Relaxed structures: Yb3Ge5 on AlSb(001)

The contact is strained to fit the semiconductor's face, in one or more orientations, and the learned potential PET-MAD chose the terminations. DFT then relaxed each cell, with the semiconductor's middle held.

A periodic cell with two interfaces (Al48Ge42Sb54Yb30), relaxed in r2SCAN:
174
Lattice="8.7402 0 0 0 13.1104 0 -4.3749 5.8395 40.9096" pbc="T T T"
Al 2.185 2.185 0.772
Al 6.555 2.185 0.772
Al 2.185 6.555 0.772
Al 6.555 6.555 0.772
Al 2.185 10.925 0.772
Al 6.555 10.925 0.772
Sb 2.185 4.37 2.318
Sb 6.555 4.37 2.318
Sb 2.185 8.74 2.318
Sb 6.555 8.74 2.318
Sb 2.185 13.11 2.318
Sb 6.555 13.11 2.318
Al 0 4.37 3.863
Al 4.37 4.37 3.863
Al 0 8.74 3.863
Al 4.37 8.74 3.863
Al 0 13.11 3.863
Al 4.37 13.11 3.863
Sb 0 2.185 5.408
Sb 4.37 2.185 5.408
Sb 0 6.555 5.408
Sb 4.37 6.555 5.408
Sb 0 10.925 5.408
Sb 4.37 10.925 5.408
Al 2.185 2.192 6.956
Al 6.555 2.191 6.956
Al 2.185 6.528 6.965
Al 6.555 6.528 6.965
Al 2.185 10.964 6.963
Al 6.555 10.964 6.963
Sb 2.185 4.366 8.514
Sb 6.555 4.366 8.514
Sb 2.185 8.749 8.515
Sb 6.555 8.749 8.515
Sb 2.185 13.128 8.507
Sb 6.555 13.129 8.508
Al 0 4.434 10.062
Al 4.37 4.433 10.062
Al 0 8.759 10.06
Al 4.37 8.759 10.059
Al 0 13.069 10.052
Al 4.37 13.069 10.052
Sb 0.001 2.192 11.57
Sb 4.37 2.192 11.57
Sb 0.001 6.51 11.746
Sb 4.37 6.51 11.746
Sb 0.001 11.006 11.747
Sb 4.371 11.006 11.747
Yb 2.186 8.756 12.274
Yb 6.556 8.756 12.274
Ge 2.186 2.165 13.197
Ge 6.556 2.158 13.195
Yb 6.556 5.245 13.829
Yb 2.186 5.256 13.837
Yb 2.186 12.187 13.907
Yb 6.556 12.18 13.91
Ge 0.002 8.794 14.252
Ge 4.37 8.794 14.252
Ge 0 4.209 15.63
Ge 4.372 4.209 15.63
Ge 0.001 13.311 15.692
Ge 4.371 13.311 15.691
Ge 0.003 6.736 15.797
Ge 4.373 6.736 15.797
Ge 0.002 10.796 15.867
Ge 4.373 10.796 15.867
Yb 2.186 15.308 16.114
Yb 6.557 15.306 16.112
Yb 2.187 8.761 16.314
Yb 6.557 8.757 16.312
Yb 2.187 5.46 17.726
Yb 6.557 5.463 17.727
Yb 6.557 12.05 17.812
Yb 2.187 12.05 17.828
Ge -0.001 3.453 18.044
Ge 4.375 3.453 18.044
Ge 0 14.058 18.111
Ge 4.375 14.058 18.111
Ge 0.003 7.472 18.196
Ge 4.37 7.472 18.196
Ge 0 10.029 18.251
Ge 4.375 10.029 18.25
Ge 0.004 5.371 19.921
Ge 4.37 5.37 19.921
Yb 2.187 8.785 19.986
Yb 6.557 8.783 19.979
Yb 2.187 15.285 19.966
Yb 6.558 15.281 19.965
Ge 0.007 12.107 20.088
Ge 4.367 12.107 20.087
Ge -0.001 7.456 21.695
Ge 4.376 7.455 21.695
Ge 0.009 3.416 21.787
Ge 4.367 3.416 21.787
Ge 0.001 10.046 21.866
Ge 4.373 10.046 21.866
Ge -0.042 14.03 21.941
Ge 4.415 14.03 21.939
Yb -2.183 5.43 22.174
Yb 2.187 5.445 22.16
Yb -2.183 12 22.38
Yb 2.187 12.01 22.355
Yb -2.183 8.672 23.494
Yb 2.187 8.689 23.513
Yb 2.188 15.309 23.744
Yb -2.183 15.277 23.783
Ge 0.007 6.738 24.14
Ge 4.367 6.738 24.14
Ge -0.007 4.21 24.208
Ge 4.382 4.21 24.208
Ge 0.129 13.18 24.323
Ge 4.246 13.179 24.321
Ge -0.026 10.641 24.382
Ge 4.397 10.64 24.382
Yb -2.185 5.729 26.1
Yb 2.186 5.701 26.083
Ge -0.811 14.468 26.42
Ge 5.176 14.469 26.419
Yb -2.188 10.321 26.627
Yb 2.182 10.462 26.583
Sb 0.001 7.989 27.56
Sb 4.356 7.989 27.56
Sb -0.013 16.81 27.629
Sb 4.375 16.811 27.629
Sb -0.078 12.347 27.885
Sb 4.441 12.348 27.884
Al -2.191 7.972 29.212
Al 2.179 7.999 29.204
Al -2.19 16.765 29.269
Al 2.181 16.756 29.252
Al 2.181 12.508 29.402
Al -2.189 12.378 29.539
Sb -2.191 5.835 30.829
Sb 2.179 5.847 30.809
Sb 2.18 10.201 30.796
Sb -2.19 10.103 30.891
Sb -2.19 14.639 30.908
Sb 2.18 14.663 30.912
Al 0.001 5.842 32.373
Al 4.358 5.842 32.373
Al 0.015 10.192 32.395
Al 4.345 10.192 32.395
Al -0.011 14.605 32.444
Al 4.371 14.605 32.444
Sb 0.003 8.015 33.949
Sb 4.357 8.015 33.949
Sb -0.003 12.387 33.945
Sb 4.363 12.387 33.945
Sb -0.003 16.792 33.964
Sb 4.364 16.792 33.964
Al -2.19 8.025 35.502
Al 2.18 8.025 35.502
Al -2.19 12.395 35.502
Al 2.18 12.395 35.502
Al -2.19 16.765 35.502
Al 2.18 16.765 35.502
Sb -2.19 5.84 37.047
Sb 2.18 5.84 37.047
Sb -2.19 10.21 37.047
Sb 2.18 10.21 37.047
Sb -2.19 14.58 37.047
Sb 2.18 14.58 37.047
Al -0.005 5.84 38.592
Al 4.365 5.84 38.592
Al -0.005 10.21 38.592
Al 4.365 10.21 38.592
Al -0.005 14.58 38.592
Al 4.365 14.58 38.592
Sb -0.005 8.025 40.137
Sb 4.365 8.025 40.137
Sb -0.005 12.395 40.137
Sb 4.365 12.395 40.137
Sb -0.005 16.765 40.137
Sb 4.365 16.765 40.137
